Relaxed structures from a DFT study of the aqueous cleavage of the Si-C bond of Si(OH)3-CH2SiH3 (a cluster model of SiC or SiCO) by water (helped by ethylenediamine); 3 further explicit waters

They can include metastable forms and fragments. Learned potentials proposed many of the starting structures.

The reactants' complex (3 C, 24 H, 2 N, 7 O and 2 Si atoms, singlet), relaxed in B3LYP-D4 in a continuum of water:
38
pbc="F F F"
O 0.13 -1.967 -1.393
Si -0.964 -1.033 -0.579
O -0.294 -0.269 0.671
O -1.521 0.07 -1.703
C -2.376 -2.142 -0.055
Si -2.04 -3.267 1.399
O -1.864 1.328 2.005
N 2.66 -1.215 -0.719
C 3.209 0.058 -1.207
C 2.159 1.144 -1.388
N 1.507 1.554 -0.114
O -2.515 2.339 -0.403
O 1.511 -1.377 2.246
O -0.19 3.768 -0.697
H 1.094 -1.705 -1.232
H -2.526 0.791 2.465
H -1.953 0.868 -1.325
H -3.243 -1.507 0.204
H -2.683 -2.761 -0.917
H -1.856 -2.486 2.651
H -3.165 -4.215 1.631
H -0.813 -4.082 1.19
H 3.34 -1.961 -0.874
H -1.255 0.666 1.54
H 2.506 -1.183 0.294
H 0.932 2.411 -0.275
H 3.658 -0.115 -2.197
H 4.015 0.441 -0.553
H 1.36 0.815 -2.067
H 2.633 2.034 -1.823
H 0.828 0.806 0.253
H 2.199 1.769 0.612
H -3.404 2.716 -0.484
H -2.425 2.027 0.538
H 0.795 -0.97 1.674
H 1.712 -0.702 2.911
H -0.084 4.024 -1.626
H -1.074 3.329 -0.653

The products' complex (3 C, 24 H, 2 N, 7 O and 2 Si atoms, singlet), relaxed in B3LYP-D4 in a continuum of water:
38
pbc="F F F"
O -1.201 0.15 -1.8
Si -0.103 1.243 -1.249
O 0.869 0.656 -0.123
O 0.869 1.754 -2.504
C -1.895 0.449 2.383
Si -3.357 -0.207 1.423
O 0.187 4.241 0.959
N 0.262 -1.819 0.528
C 1.069 -2.818 -0.227
C 1.167 -2.494 -1.71
N -0.154 -2.321 -2.333
O 3.463 0.194 -0.523
O -1.052 2.498 -0.756
O 1.429 2.062 2.029
H -0.863 -0.781 -1.988
H -1.523 -0.312 3.088
H 0.419 2.154 -3.263
H -1.075 0.714 1.699
H -2.173 1.347 2.956
H -3.885 0.805 0.471
H -2.971 -1.415 0.641
H -4.466 -0.598 2.335
H 0.694 3.525 1.424
H 0.861 4.801 0.544
H 0.348 -1.969 1.539
H 0.548 -0.793 0.306
H 0.611 -3.805 -0.068
H 2.076 -2.828 0.212
H 1.739 -1.565 -1.854
H 1.751 -3.308 -2.173
H -0.044 -2.238 -3.345
H -0.734 -3.151 -2.181
H 3.92 0.949 -0.127
H 2.491 0.392 -0.399
H -0.736 -1.907 0.303
H -0.618 3.184 -0.192
H 1.202 1.493 1.23
H 0.876 1.718 2.747

An intermediate (3 C, 24 H, 2 N, 7 O and 2 Si atoms, singlet), relaxed in B3LYP-D4 in a continuum of water:
38
pbc="F F F"
O 2.97 1.071 -1.02
Si 1.441 0.385 -1.313
O 0.111 1.372 -1.686
O 1.884 0.265 -3.035
C 1.118 -1.476 -1.134
Si 2.656 -2.498 -0.889
O 1.482 -1.1 2.527
N -1.559 0.002 0.9
C -2.334 1.071 1.579
C -2.538 2.287 0.69
N -1.264 2.856 0.232
O -0.957 -2.32 2.495
O 1.122 0.583 0.493
O -2.161 -0.162 -1.992
H 3.47 1.177 -1.842
H 2.272 -1.636 2.363
H 1.16 -0.05 -3.592
H 0.634 -1.853 -2.051
H 0.446 -1.7 -0.29
H 2.343 -3.953 -0.787
H 3.375 -2.13 0.362
H 3.617 -2.341 -2.013
H -1.944 -0.218 -0.037
H 1.413 -0.487 1.739
H -1.531 -0.873 1.463
H -0.704 3.162 1.032
H -3.309 0.658 1.871
H -1.786 1.339 2.495
H -3.148 3.009 1.262
H -3.125 1.999 -0.197
H -1.443 3.694 -0.324
H -0.326 1.859 -0.93
H -0.917 -3.125 1.958
H -0.024 -1.984 2.525
H 1.365 1.46 0.822
H -0.552 0.283 0.76
H -1.924 -1.004 -2.408
H -1.331 0.377 -2.026

An intermediate (3 C, 24 H, 2 N, 7 O and 2 Si atoms, singlet), relaxed in B3LYP-D4 in a continuum of water:
38
pbc="F F F"
O 2.788 -0.623 -1.674
Si 1.06 -0.535 -1.143
O 0.806 0.982 -1.687
O 1.554 -0.765 0.495
C 0.623 -2.069 -2.176
Si -0.137 -1.631 -3.817
O -0.699 -0.608 -0.343
N 0.259 -0.602 2.851
C -0.085 0.774 3.3
C -1.244 1.387 2.536
N -0.954 1.623 1.101
O 1.354 2.845 0.004
O -1.512 1.957 -2.246
O -1.746 -2.143 1.53
H 3.152 0.271 -1.737
H -1.369 -0.447 -1.023
H 2.518 -0.816 0.548
H -0.09 -2.72 -1.645
H 1.528 -2.661 -2.389
H 0.782 -0.816 -4.657
H -0.493 -2.838 -4.618
H -1.395 -0.848 -3.649
H 0.793 -0.619 1.93
H -1.35 -1.64 0.753
H 0.85 -1.069 3.548
H -0.859 0.709 0.532
H -0.368 0.724 4.359
H 0.821 1.39 3.213
H -1.482 2.352 3.004
H -2.136 0.748 2.598
H -1.72 2.151 0.668
H -0.081 2.171 0.934
H 1.204 2.101 -0.691
H 2.213 2.652 0.406
H -1.912 1.344 -2.879
H -0.603 1.536 -2.02
H -0.578 -1.201 2.689
H -1.491 -3.068 1.396
